Relaxed structures from a DFT study of a free-standing 0.78 nm thick (111) film of RuAl (Pm-3m); 9 atomic layers, both faces Al-terminated, with 6.5 F atoms/nm² adsorbed in an ordered layer on the top face

They can include metastable forms, forms that only their symmetry keeps from distorting, and reference structures, such as a clean host or a free molecule. Many lattices were held, and may come from another functional.

A film (5 Al, 1 F and 4 Ru atoms), relaxed in PBEsol:
10
Lattice="4.2186 0 0 2.1093 3.6534 0 0 0 21.9" pbc="T T F"
Al 2.326 1.24 7.52
Ru 4.436 2.461 8.219
Al 0.218 0.025 9.122
Ru 2.328 1.239 9.979
Al 4.438 2.459 10.816
Ru 0.22 0.016 11.667
Al 2.33 1.207 12.513
Ru 4.44 2.464 13.407
Al 2.331 3.596 14.15
F 4.443 1.171 15.37

A film (5 Al, 1 F and 4 Ru atoms), relaxed in r2SCAN:
10
Lattice="4.2186 0 0 2.1093 3.6534 0 0 0 21.9" pbc="T T F"
Al 2.241 1.156 7.64
Ru 4.354 2.371 8.281
Al 2.245 3.589 9.237
Ru 2.243 1.154 10.081
Al 4.357 2.369 10.92
Ru 2.242 3.59 11.787
Al 2.217 1.17 12.613
Ru 4.362 2.367 13.55
Al 2.182 3.625 14.265
F 3.193 3.041 15.52

A film (5 Al, 1 F and 4 Ru atoms), relaxed in PBEsol:
10
Lattice="4.2186 0 0 2.1093 3.6534 0 0 0 21.9" pbc="T T F"
Al 2.126 1.223 7.629
Ru 4.235 2.441 8.318
Al 0.017 0.005 9.24
Ru 2.126 1.223 10.094
Al 4.235 2.441 10.899
Ru 0.017 0.005 11.797
Al 2.126 1.223 12.628
Ru 4.235 2.441 13.424
Al 0.017 0.005 14.317
F 0.017 0.005 15.977

A film (5 Al, 1 F and 4 Ru atoms), relaxed in r2SCAN:
10
Lattice="4.2186 0 0 2.1093 3.6534 0 0 0 21.9" pbc="T T F"
Al 2.126 1.223 7.646
Ru 4.235 2.441 8.274
Al 0.017 0.005 9.252
Ru 2.126 1.223 10.09
Al 4.235 2.441 10.917
Ru 0.017 0.005 11.796
Al 2.126 1.223 12.617
Ru 4.235 2.441 13.497
Al 0.017 0.005 14.289
F 0.017 0.005 15.943
